Relaxed surfaces of Ga2ZnSnP4 (I-4)

Miller indices refer to the conventional cell with roughly a = 5.5 Å, c = 11.1 Å. A slab's termination, or an adsorbate's site, needn't be the most stable one. Unless it was free, the lattice is the bulk crystal's, which may come from another functional.

A (110) slab (6 Ga, 12 P, 3 Sn and 3 Zn atoms), relaxed in r2SCAN with the first 8 atoms held:
24
Lattice="6.7928 0 0 -2.2502 6.4093 0 0 0 24.1935" pbc="T T F"
Ga 3.396 0 11.07
P 3.296 2.367 11.068
Sn -1.125 3.205 11.07
P -1.12 5.72 11.073
P 2.331 5.572 12.943
Ga 0 0 13.034
Zn 2.271 3.205 13.034
P 0.057 2.364 13.126
P -1.317 5.646 6.86
P 3.305 2.579 6.989
Sn 3.121 0.144 7.497
Ga 5.405 3.447 7.559
P 0.065 2.356 8.981
Ga 2.279 3.193 9.091
Zn -2.184 6.389 9.052
P 2.382 5.558 9.175
P 3.434 2.505 14.975
P -1.207 5.549 14.958
Sn 3.397 0.001 15.07
Ga -1.089 3.184 15.113
Zn 6.507 0.236 16.541
Ga 1.929 3.414 16.521
P -0.077 2.476 17.087
P 2.237 5.623 17.153

A (100) slab (8 Ga, 16 P, 4 Sn and 4 Zn atoms), relaxed in r2SCAN:
32
Lattice="5.555 0 0 0 11.084 0 0 0 25.2641" pbc="T T F"
P 3.561 9.102 7.12
P 1.93 7.556 7.156
Sn 0.624 2.156 8.403
Ga 5.479 8.345 8.374
Zn 3.022 10.714 8.678
Ga 2.532 6.026 8.759
P 4.131 1.384 9.803
P 1.438 4.217 9.794
P 1.16 9.852 9.813
P 4.369 6.862 9.894
Ga 2.82 2.835 11.191
Sn 2.758 8.373 11.195
Ga 5.476 0.08 11.295
Zn 0.096 5.504 11.294
P 1.43 1.395 12.541
P 4.153 4.246 12.557
P 1.347 6.937 12.723
P 4.18 9.788 12.708
Ga 2.856 5.622 13.969
Zn 2.681 11.046 13.97
Sn 0.019 2.831 14.069
Ga 5.512 8.377 14.073
P 3.963 1.32 15.37
P 1.617 4.31 15.452
P 4.201 6.926 15.461
P 1.339 9.759 15.47
Ga 0.245 0.484 16.505
Zn 5.31 5.172 16.586
Ga 2.853 2.803 16.89
Sn 2.153 7.698 16.861
P 0.848 2.014 18.108
P 4.772 3.56 18.145

A (102) slab (12 Ga, 24 P, 6 Sn and 6 Zn atoms), relaxed in r2SCAN with the first 16 atoms held:
48
Lattice="5.555 0 0 0 15.6935 0 0 0 24.2722" pbc="T T F"
P 1.452 15.69 11.063
Ga 2.777 1.957 11.156
P 1.455 3.92 11.247
Ga 2.777 5.88 11.156
P 1.326 7.749 11.157
Sn 2.777 9.804 11.156
P 1.322 11.856 11.158
Zn 2.777 13.727 11.156
P 4.229 5.877 13.025
P 4.1 2.043 13.12
Zn 0 3.914 13.118
Ga 0 7.838 13.118
Ga 0 11.761 13.118
P 4.103 13.63 13.119
Sn 0 15.684 13.118
P 4.232 9.801 13.209
P 1.311 3.98 6.986
P 1.288 7.847 7.022
P 1.186 0.077 7.06
P 1.22 11.661 7.11
Zn 2.401 2.014 7.617
Ga 2.392 5.931 7.646
Ga 2.412 9.715 7.668
Sn 2.434 13.754 7.664
Ga 0.037 0.034 9.146
Sn 0.026 3.931 9.131
Zn 0.072 7.834 9.092
P 4.246 9.781 9.103
P 4.119 1.877 9.185
P 4.129 5.996 9.21
Ga 5.548 11.748 9.169
P 4.285 13.739 9.3
P 1.48 11.757 14.991
P 1.362 3.79 15.054
Sn 2.775 5.85 15.106
P 1.371 7.941 15.069
Ga 2.794 13.745 15.135
Ga 2.842 1.925 15.17
Zn 2.829 9.812 15.152
P 1.451 15.688 15.191
Ga 5.196 3.834 16.6
Ga 5.202 7.823 16.604
Zn 5.172 0.022 16.65
Sn 5.171 11.753 16.652
P 4.027 1.967 17.192
P 4.14 5.85 17.235
P 3.94 13.788 17.221
P 4.009 9.679 17.284

A (211) slab (10 Ga, 20 P, 5 Sn and 5 Zn atoms), relaxed in r2SCAN with the first 15 atoms held:
40
Lattice="6.7928 0 0 -0.0211 10.3854 0 0 0 26.1956" pbc="T T F"
P 3.38 5.829 11.034
Ga 4.522 1.481 11.382
P 2.31 2.221 11.783
Sn 3.375 8.157 11.988
P 1.003 8.932 12.307
Zn 2.25 4.448 12.594
P 0.036 5.261 12.828
Ga 1.125 0.738 13.2
P 5.651 1.377 13.459
Ga 6.772 7.414 13.806
P 4.56 8.155 14.207
Sn 5.647 3.705 14.412
P 3.274 4.479 14.731
Zn 4.5 10.381 15.018
P 2.307 0.808 15.252
Sn 5.874 7.517 7.11
P 3.294 7.433 7.351
P 2.104 3.838 7.736
Zn 4.127 3.322 8.43
P 0.949 10.307 8.391
Ga 2.972 9.289 8.648
Ga 2.284 5.941 8.901
P 0.051 6.645 9.319
Sn 1.241 2.175 9.456
P 5.685 3.01 9.992
Zn 0.023 8.913 10.115
P 4.553 9.725 10.37
Ga 5.652 5.273 10.775
Ga 3.43 6.652 15.723
P 1.141 7.311 15.926
Ga 2.252 2.903 16.303
P 6.773 3.754 16.721
Sn 1.294 9.647 16.87
Zn 6.344 6.092 17.136
P 5.736 10.375 17.093
Ga 5.294 2.163 17.602
P 4.272 6.683 17.95
Ga 4.256 8.972 18.12
P 3.17 2.227 18.478
P 2.63 0.077 18.918

A (112) slab (16 Ga, 32 P, 8 Sn and 8 Zn atoms), relaxed in r2SCAN with the first 16 atoms held:
64
Lattice="10.3855 0 0 1.4994 10.2766 0 0 0 27.1025" pbc="T T F"
P 5.836 5.122 13.549
P 11.778 10.26 13.549
P 3.001 2.674 13.553
P 9.717 3.779 13.552
P 8.943 7.813 13.553
P 5.274 8.917 13.552
P 6.673 1.287 13.701
P 2.23 6.425 13.701
Sn 2.222 0.434 14.39
Zn 8.9 1.718 14.39
Ga 5.193 3.003 14.39
Ga 1.486 4.287 14.39
Sn 8.164 5.572 14.39
Zn 4.457 6.856 14.39
Ga 11.135 8.141 14.39
Ga 7.428 9.426 14.39
P 7.889 5.457 6.85
P 4.138 6.653 6.927
P 4.981 2.894 6.964
P 10.962 7.983 6.978
P 7.337 9.445 6.973
Ga 9.834 6.158 7.81
Sn 6.409 7.224 7.86
Zn 6.88 3.755 8.03
Ga 4.929 0.956 8.133
Ga 3.857 4.628 8.067
Zn 2.599 7.896 8.103
Ga 9.362 9.203 8.071
Sn 1.08 3.897 8.324
P 10.338 5.875 10.25
P 7.444 3.486 10.311
P 3.01 8.675 10.294
P 9.72 9.781 10.321
P 4.305 0.819 10.382
P 0.753 2.228 10.356
P 3.827 4.628 10.44
P 6.682 7.255 10.428
Ga 0.014 0.038 11.102
Sn 6.643 1.276 11.197
Zn 2.935 2.583 11.202
Ga 9.63 3.811 11.193
Ga 5.99 5.146 11.197
Sn 2.25 6.434 11.194
Zn 8.892 7.692 11.157
Ga 5.217 8.941 11.174
P 4.399 6.798 16.708
P 7.438 9.344 16.714
P 8.829 1.648 16.829
P 5.154 2.914 16.818
P 1.489 4.281 16.783
P 11.185 8.154 16.813
P 2.17 0.426 16.897
Ga 0.649 2.174 17.048
P 8.087 5.614 16.992
Ga 7.379 3.403 17.097
Zn 10.386 6.009 17.115
Zn 4.464 0.72 17.437
Ga 6.488 7.372 17.549
Ga 3.035 8.49 17.554
Sn 3.737 4.707 18.145
Sn 9.585 9.732 18.164
P 5.537 9.903 19.696
P 5.979 7.804 19.879
P 3.861 8.573 19.861

A (114) slab (10 Ga, 20 P, 5 Sn and 5 Zn atoms), relaxed in r2SCAN with the first 16 atoms held:
40
Lattice="7.8559 0 0 3.9279 9.614 0 0 0 24.6302" pbc="T T F"
Sn 1.964 3.202 10.591
Ga 5.892 3.202 10.591
P 9.817 5.718 10.592
P 5.894 5.569 10.697
Zn 3.928 6.404 11.723
Ga 7.856 6.404 11.723
P 4.019 8.772 11.669
P 7.765 8.768 11.671
P 5.89 2.508 12.856
Ga 5.892 9.607 12.856
Sn 9.82 9.607 12.856
P 1.966 2.359 12.962
P 3.837 5.559 13.936
P 7.947 5.562 13.933
Ga 3.928 3.195 13.988
Zn 7.856 3.195 13.988
P 3.854 5.789 6.928
P 7.951 5.758 6.889
Zn 7.858 3.801 7.879
Ga 3.953 3.89 7.95
P 9.845 8.848 8.156
P 5.882 8.998 8.159
Sn 5.968 6.54 8.27
Ga 9.751 6.543 8.279
Zn 7.892 9.317 9.31
Ga 3.903 9.377 9.325
P 4.022 2.234 9.439
P 7.764 2.225 9.471
Ga 9.75 6.223 15.24
Sn 5.939 6.322 15.174
P 5.955 8.868 15.18
P 9.801 8.675 15.279
Ga 7.841 0.094 15.81
Zn 4.006 0.302 15.911
P 8.009 2.301 16.252
P 3.989 2.578 16.301
Ga 6.098 3.42 16.791
P 8.986 5.695 17.445
P 6.75 5.553 17.496
Sn 1.936 3.214 17.957

A (123) slab (20 Ga, 40 P, 10 Sn and 10 Zn atoms), relaxed in r2SCAN with the first 30 atoms held:
80
Lattice="12.4213 0 0 2.4843 13.3566 0 0 0 24.5878" pbc="T T F"
P 6.744 1.016 10.549
P 7.986 7.695 10.549
Zn 3.726 6.238 10.748
Zn 4.969 12.916 10.748
P 5.563 4.747 10.896
P 6.805 11.425 10.896
Sn 1.242 3.245 11.263
Sn 2.484 9.923 11.263
P 3.193 1.68 11.535
P 4.435 8.358 11.535
Ga 11.179 0.253 11.779
Ga 12.421 6.931 11.779
P 1.89 5.538 12.072
P 3.132 12.216 12.072
Ga 9.937 3.938 12.294
Ga 11.179 10.617 12.294
P 11.713 2.402 12.61
P 12.955 9.081 12.61
Zn 7.453 0.946 12.809
Zn 8.695 7.624 12.809
P 10.531 6.133 12.958
P 11.774 12.811 12.958
Sn 6.211 4.631 13.325
Sn 7.453 11.31 13.325
P 8.161 3.066 13.597
P 9.403 9.744 13.597
Ga 3.726 1.639 13.84
Ga 4.969 8.317 13.84
P 5.616 0.245 14.134
P 6.858 6.924 14.134
Sn 5.565 6.895 7.383
P 6.372 4.516 7.542
P 6.765 12.186 7.653
P 6.163 10.039 7.82
P 4.815 2.979 7.881
Ga 3.996 10.688 8.133
Ga 2.878 4.122 8.215
P 3.196 6.385 8.317
P 4.651 12.869 8.392
Ga 0.415 1.045 8.62
Ga 13.815 7.724 8.645
Sn 8.509 1.869 8.733
P 0.717 3.361 8.715
Sn 9.694 8.583 8.728
P 14.275 10.001 8.716
Zn 12.498 11.558 9.143
Zn 11.303 4.815 9.155
P 10.733 0.392 9.411
P 11.791 7.056 9.459
Ga 8.525 12.31 9.643
Ga 7.427 5.486 9.723
P 10.446 10.808 9.911
P 9.301 4.032 9.974
Ga 6.257 9.263 10.218
Ga 5.003 2.554 10.252
Ga 2.394 5.438 14.379
Ga 3.623 12.18 14.47
P 4.192 3.842 14.601
P 5.425 10.519 14.613
Zn 13.762 9.163 14.831
Zn 12.59 2.308 14.974
P 3.081 7.546 15.056
P 1.983 0.882 15.17
Sn 11.173 5.988 15.39
Sn 12.531 12.663 15.437
P 14.462 11.162 15.841
P 13.22 4.622 15.879
P 10.596 1.693 15.999
Ga 8.703 3.061 15.952
Ga 10 9.762 15.971
P 11.915 8.281 16.083
Ga 6.77 0.215 16.174
Ga 7.998 6.918 16.186
Zn 5.417 3.129 16.331
Zn 6.708 9.848 16.317
P 9.311 5.162 16.882
P 10.606 11.854 16.886
Sn 1.553 6.943 17.242
P 7.044 2.138 17.426
P 8.32 8.833 17.425
